Relaxed surfaces of ThPbO3 (P4/nmm)

Miller indices refer to the conventional cell with roughly a = 4.0 Å, c = 11.0 Å. A slab's termination, or an adsorbate's site, needn't be the most stable one. Unless it was free, the lattice is the bulk crystal's, which may come from another functional.

A (001) slab (6 O, 2 Pb and 2 Th atoms), relaxed in r2SCAN:
10
Lattice="3.9724 0 0 0 3.9724 0 0 0 23.5248" pbc="T T F"
Pb 0 1.986 7.781
O 0 0 8.974
O 1.986 1.986 8.974
Th 1.986 0 10.365
O 0 0 11.762
O 1.986 1.986 11.762
Th 0 1.986 13.16
O 0 0 14.551
O 1.986 1.986 14.551
Pb 1.986 0 15.744

A (001) slab (12 O, 4 Pb and 4 Th atoms), relaxed in r2SCAN with the first 12 atoms held:
20
Lattice="3.9724 0 0 0 3.9724 0 0 0 34.7034" pbc="T T F"
O 0 0 11.762
O 1.986 1.986 11.762
Th 0 1.986 13.152
O 0 0 14.534
O 1.986 1.986 14.534
Pb 1.986 0 15.715
Pb 0 1.986 18.989
O 0 0 20.169
O 1.986 1.986 20.169
Th 1.986 0 21.551
O 0 0 22.941
O 1.986 1.986 22.941
Pb 0 1.986 7.781
O 0 0 8.974
O 1.986 1.986 8.974
Th 1.986 0 10.365
Th 0 1.986 24.339
O 0 0 25.729
O 1.986 1.986 25.729
Pb 1.986 0 26.922
